Relaxed surfaces of Fe2Co3Al (Cmmm)

Miller indices refer to the conventional cell with roughly a = 4.0 Å, b = 12.1 Å, c = 2.9 Å. A slab's termination, or an adsorbate's site, needn't be the most stable one. Unless it was free, the lattice is the bulk crystal's, which may come from another functional.

A (100) slab (5 Al, 15 Co and 10 Fe atoms, net moment 48.7 μB), relaxed in RPBE:
30
Lattice="2.8945 0 0 0 12.1795 0 0 0 22.2681" pbc="T T F"
Al 0 0 7.056
Fe 0 4.096 7.086
Co 1.447 6.09 7.143
Fe 0 8.084 7.086
Co 1.447 2.098 7.162
Co 1.447 10.081 7.162
Co 1.447 0 9.126
Fe 0 2.005 9.088
Co 1.447 4.013 9.108
Al 0 6.09 9.122
Co 1.447 8.166 9.108
Fe 0 10.175 9.088
Al 0 0 11.134
Co 1.447 2.083 11.134
Fe 0 4.065 11.134
Co 1.447 6.09 11.134
Fe 0 8.115 11.134
Co 1.447 10.097 11.134
Co 1.447 0 13.142
Al 0 6.09 13.146
Fe 0 2.005 13.18
Co 1.447 4.013 13.16
Co 1.447 8.166 13.16
Fe 0 10.175 13.18
Co 1.447 2.098 15.106
Co 1.447 6.09 15.125
Co 1.447 10.081 15.106
Al 0 0 15.212
Fe 0 4.096 15.182
Fe 0 8.084 15.182

A (100) slab with H added as an adsorbate (15 Al, 45 Co, 30 Fe and 1 H atoms, net moment 146.2 μB), relaxed in RPBE with the first 54 atoms held:
91
Lattice="8.6835 0 0 0 12.1795 0 0 0 22.2681" pbc="T T F"
Al 0 0 5.806
Al 2.894 0 5.806
Al 5.789 0 5.806
Fe 0 4.096 5.836
Fe 2.894 4.096 5.836
Fe 5.789 4.096 5.836
Fe 0 8.084 5.836
Fe 2.894 8.084 5.836
Fe 5.789 8.084 5.836
Co 1.447 2.098 5.912
Co 4.342 2.098 5.912
Co 7.236 2.098 5.912
Co 1.447 6.09 5.893
Co 4.342 6.09 5.893
Co 7.236 6.09 5.893
Co 1.447 10.081 5.912
Co 4.342 10.081 5.912
Co 7.236 10.081 5.912
Fe 0 2.005 7.838
Fe 2.894 2.005 7.838
Fe 5.789 2.005 7.838
Fe 0 10.175 7.838
Fe 2.894 10.175 7.838
Fe 5.789 10.175 7.838
Co 1.447 0 7.876
Co 4.342 0 7.876
Co 7.236 0 7.876
Co 1.447 4.013 7.858
Co 4.342 4.013 7.858
Co 7.236 4.013 7.858
Al 0 6.09 7.872
Al 2.894 6.09 7.872
Al 5.789 6.09 7.872
Co 1.447 8.166 7.858
Co 4.342 8.166 7.858
Co 7.236 8.166 7.858
Al 0 0 9.884
Al 2.894 0 9.884
Al 5.789 0 9.884
Co 1.447 2.083 9.884
Co 4.342 2.083 9.884
Co 7.236 2.083 9.884
Fe 0 4.065 9.884
Fe 2.894 4.065 9.884
Fe 5.789 4.065 9.884
Co 1.447 6.09 9.884
Co 4.342 6.09 9.884
Co 7.236 6.09 9.884
Fe 0 8.115 9.884
Fe 2.894 8.115 9.884
Fe 5.789 8.115 9.884
Co 1.447 10.097 9.884
Co 4.342 10.097 9.884
Co 7.236 10.097 9.884
Co 1.447 0.013 11.901
Fe 2.9 2 11.921
Fe 5.789 2.004 11.93
Fe 8.678 2 11.921
Co 1.447 4.006 11.9
Co 4.335 4.012 11.919
Co 7.243 4.012 11.919
Al 0 6.085 11.895
Al 2.894 6.085 11.895
Al 5.789 6.085 11.897
Co 1.447 8.166 11.906
Co 4.342 8.165 11.908
Co 7.236 8.165 11.908
Fe 0.001 10.174 11.928
Fe 2.894 10.174 11.928
Fe 5.789 10.172 11.927
Co 4.344 12.177 11.891
Co 7.234 12.177 11.891
Co 1.447 2.076 13.869
Co 4.348 2.085 13.853
Co 7.23 2.085 13.853
Fe 0.006 4.089 13.949
Fe 2.889 4.089 13.949
Fe 5.789 4.094 13.932
Co 1.447 6.105 13.87
Co 4.333 6.079 13.87
Co 7.245 6.079 13.87
Fe 0.001 8.085 13.929
Fe 2.893 8.085 13.929
Fe 5.789 8.076 13.931
Co 1.447 10.077 13.858
Co 4.344 10.075 13.856
Co 7.234 10.075 13.856
Al 2.897 12.171 13.961
Al 5.789 12.17 13.963
Al 8.681 12.171 13.961
H 1.447 3.398 14.922

A (100) slab with H added as an adsorbate (15 Al, 45 Co, 30 Fe and 1 H atoms, net moment 146.3 μB), relaxed in RPBE with the first 54 atoms held:
91
Lattice="8.6835 0 0 0 12.1795 0 0 0 22.2681" pbc="T T F"
Al 0 0 5.806
Al 2.894 0 5.806
Al 5.789 0 5.806
Fe 0 4.096 5.836
Fe 2.894 4.096 5.836
Fe 5.789 4.096 5.836
Fe 0 8.084 5.836
Fe 2.894 8.084 5.836
Fe 5.789 8.084 5.836
Co 1.447 2.098 5.912
Co 4.342 2.098 5.912
Co 7.236 2.098 5.912
Co 1.447 6.09 5.893
Co 4.342 6.09 5.893
Co 7.236 6.09 5.893
Co 1.447 10.081 5.912
Co 4.342 10.081 5.912
Co 7.236 10.081 5.912
Fe 0 2.005 7.838
Fe 2.894 2.005 7.838
Fe 5.789 2.005 7.838
Fe 0 10.175 7.838
Fe 2.894 10.175 7.838
Fe 5.789 10.175 7.838
Co 1.447 0 7.876
Co 4.342 0 7.876
Co 7.236 0 7.876
Co 1.447 4.013 7.858
Co 4.342 4.013 7.858
Co 7.236 4.013 7.858
Al 0 6.09 7.872
Al 2.894 6.09 7.872
Al 5.789 6.09 7.872
Co 1.447 8.166 7.858
Co 4.342 8.166 7.858
Co 7.236 8.166 7.858
Al 0 0 9.884
Al 2.894 0 9.884
Al 5.789 0 9.884
Co 1.447 2.083 9.884
Co 4.342 2.083 9.884
Co 7.236 2.083 9.884
Fe 0 4.065 9.884
Fe 2.894 4.065 9.884
Fe 5.789 4.065 9.884
Co 1.447 6.09 9.884
Co 4.342 6.09 9.884
Co 7.236 6.09 9.884
Fe 0 8.115 9.884
Fe 2.894 8.115 9.884
Fe 5.789 8.115 9.884
Co 1.447 10.097 9.884
Co 4.342 10.097 9.884
Co 7.236 10.097 9.884
Co 1.447 0.002 11.892
Co 4.342 0 11.891
Co 7.236 0 11.891
Fe 0 2.003 11.927
Fe 2.894 2.003 11.927
Fe 5.789 2.003 11.927
Co 1.447 4.015 11.918
Co 4.343 4.011 11.907
Co 7.235 4.011 11.907
Al 0.001 6.088 11.897
Al 2.893 6.088 11.897
Al 5.789 6.092 11.893
Co 1.447 8.171 11.898
Co 4.334 8.166 11.918
Co 7.244 8.166 11.918
Fe 0.002 10.175 11.928
Fe 2.893 10.175 11.928
Fe 5.789 10.174 11.93
Co 1.447 2.092 13.857
Co 4.343 2.093 13.856
Co 7.235 2.093 13.856
Fe 2.899 4.087 13.933
Fe 5.789 4.082 13.929
Fe 8.679 4.087 13.933
Co 1.447 6.07 13.884
Co 4.354 6.076 13.868
Co 7.224 6.076 13.868
Fe 5.789 8.084 13.934
Co 1.447 10.095 13.855
Co 4.334 10.075 13.856
Co 7.244 10.075 13.856
Al 2.897 0.001 13.963
Al 8.681 0.001 13.963
Fe 2.899 8.078 13.951
Fe 8.679 8.078 13.951
Al 5.789 12.174 13.961
H 1.447 7.411 14.915

A (100) slab with H added as an adsorbate (15 Al, 45 Co, 30 Fe and 1 H atoms, net moment 146.3 μB), relaxed in RPBE with the first 54 atoms held:
91
Lattice="8.6835 0 0 0 12.1795 0 0 0 22.2681" pbc="T T F"
Al 0 0 5.806
Al 2.894 0 5.806
Al 5.789 0 5.806
Fe 0 4.096 5.836
Fe 2.894 4.096 5.836
Fe 5.789 4.096 5.836
Fe 0 8.084 5.836
Fe 2.894 8.084 5.836
Fe 5.789 8.084 5.836
Co 1.447 2.098 5.912
Co 4.342 2.098 5.912
Co 7.236 2.098 5.912
Co 1.447 6.09 5.893
Co 4.342 6.09 5.893
Co 7.236 6.09 5.893
Co 1.447 10.081 5.912
Co 4.342 10.081 5.912
Co 7.236 10.081 5.912
Fe 0 2.005 7.838
Fe 2.894 2.005 7.838
Fe 5.789 2.005 7.838
Fe 0 10.175 7.838
Fe 2.894 10.175 7.838
Fe 5.789 10.175 7.838
Co 1.447 0 7.876
Co 4.342 0 7.876
Co 7.236 0 7.876
Co 1.447 4.013 7.858
Co 4.342 4.013 7.858
Co 7.236 4.013 7.858
Al 0 6.09 7.872
Al 2.894 6.09 7.872
Al 5.789 6.09 7.872
Co 1.447 8.166 7.858
Co 4.342 8.166 7.858
Co 7.236 8.166 7.858
Al 0 0 9.884
Al 2.894 0 9.884
Al 5.789 0 9.884
Co 1.447 2.083 9.884
Co 4.342 2.083 9.884
Co 7.236 2.083 9.884
Fe 0 4.065 9.884
Fe 2.894 4.065 9.884
Fe 5.789 4.065 9.884
Co 1.447 6.09 9.884
Co 4.342 6.09 9.884
Co 7.236 6.09 9.884
Fe 0 8.115 9.884
Fe 2.894 8.115 9.884
Fe 5.789 8.115 9.884
Co 1.447 10.097 9.884
Co 4.342 10.097 9.884
Co 7.236 10.097 9.884
Co 4.342 0 11.891
Fe 0 2.008 11.933
Fe 2.893 2.004 11.929
Fe 5.79 2.004 11.929
Co 1.444 4.011 11.912
Co 4.342 4.012 11.912
Co 7.24 4.011 11.912
Al 0 6.092 11.889
Al 2.889 6.09 11.899
Al 5.794 6.09 11.899
Co 1.444 8.168 11.912
Co 4.342 8.168 11.908
Co 7.24 8.168 11.912
Fe 0 10.175 11.929
Fe 2.895 10.176 11.928
Fe 5.789 10.176 11.928
Co 1.447 12.178 11.89
Co 7.236 12.178 11.89
Co 1.447 2.099 13.859
Co 4.342 2.097 13.86
Co 7.237 2.099 13.859
Fe 2.898 4.091 13.933
Fe 5.785 4.091 13.933
Co 1.438 6.088 13.887
Co 4.342 6.097 13.869
Co 7.245 6.088 13.887
Fe 2.894 8.087 13.93
Fe 5.789 8.087 13.93
Co 1.448 10.084 13.858
Co 4.342 10.083 13.858
Co 7.236 10.084 13.858
Al 0 0.001 13.962
Al 2.894 0 13.963
Al 5.789 0 13.963
Fe 0 4.09 13.968
Fe 0 8.102 13.957
H 0 5.822 14.826

A (100) slab (15 Al, 45 Co and 30 Fe atoms, net moment 146.4 μB), relaxed in RPBE with the first 54 atoms held:
90
Lattice="8.6835 0 0 0 12.1795 0 0 0 22.2681" pbc="T T F"
Al 0 0 5.806
Al 2.894 0 5.806
Al 5.789 0 5.806
Fe 0 4.096 5.836
Fe 2.894 4.096 5.836
Fe 5.789 4.096 5.836
Fe 0 8.084 5.836
Fe 2.894 8.084 5.836
Fe 5.789 8.084 5.836
Co 1.447 2.098 5.912
Co 4.342 2.098 5.912
Co 7.236 2.098 5.912
Co 1.447 6.09 5.893
Co 4.342 6.09 5.893
Co 7.236 6.09 5.893
Co 1.447 10.081 5.912
Co 4.342 10.081 5.912
Co 7.236 10.081 5.912
Fe 0 2.005 7.838
Fe 2.894 2.005 7.838
Fe 5.789 2.005 7.838
Fe 0 10.175 7.838
Fe 2.894 10.175 7.838
Fe 5.789 10.175 7.838
Co 1.447 0 7.876
Co 4.342 0 7.876
Co 7.236 0 7.876
Co 1.447 4.013 7.858
Co 4.342 4.013 7.858
Co 7.236 4.013 7.858
Al 0 6.09 7.872
Al 2.894 6.09 7.872
Al 5.789 6.09 7.872
Co 1.447 8.166 7.858
Co 4.342 8.166 7.858
Co 7.236 8.166 7.858
Al 0 0 9.884
Al 2.894 0 9.884
Al 5.789 0 9.884
Co 1.447 2.083 9.884
Co 4.342 2.083 9.884
Co 7.236 2.083 9.884
Fe 0 4.065 9.884
Fe 2.894 4.065 9.884
Fe 5.789 4.065 9.884
Co 1.447 6.09 9.884
Co 4.342 6.09 9.884
Co 7.236 6.09 9.884
Fe 0 8.115 9.884
Fe 2.894 8.115 9.884
Fe 5.789 8.115 9.884
Co 1.447 10.097 9.884
Co 4.342 10.097 9.884
Co 7.236 10.097 9.884
Co 1.447 0 11.892
Co 4.342 0 11.893
Co 7.236 0 11.892
Fe 0 2.004 11.93
Fe 2.895 2.004 11.93
Fe 5.789 2.004 11.93
Co 1.447 4.013 11.91
Co 4.342 4.013 11.909
Co 7.236 4.013 11.91
Al 0 6.09 11.894
Al 2.894 6.09 11.894
Al 5.789 6.09 11.894
Co 1.447 8.167 11.909
Co 4.342 8.167 11.909
Co 7.236 8.167 11.909
Fe 0 10.176 11.93
Fe 2.894 10.176 11.93
Fe 5.789 10.176 11.93
Co 1.448 2.097 13.859
Co 4.342 2.098 13.86
Co 7.236 2.097 13.859
Fe 0 4.094 13.931
Fe 2.894 4.095 13.931
Fe 5.79 4.095 13.931
Co 1.446 6.09 13.872
Co 4.342 6.09 13.872
Co 7.237 6.09 13.872
Fe 0 8.085 13.931
Fe 2.894 8.085 13.931
Fe 5.789 8.085 13.931
Co 1.447 10.082 13.86
Co 4.342 10.082 13.859
Co 7.236 10.082 13.86
Al 0 0 13.964
Al 2.895 0 13.964
Al 5.789 0 13.964
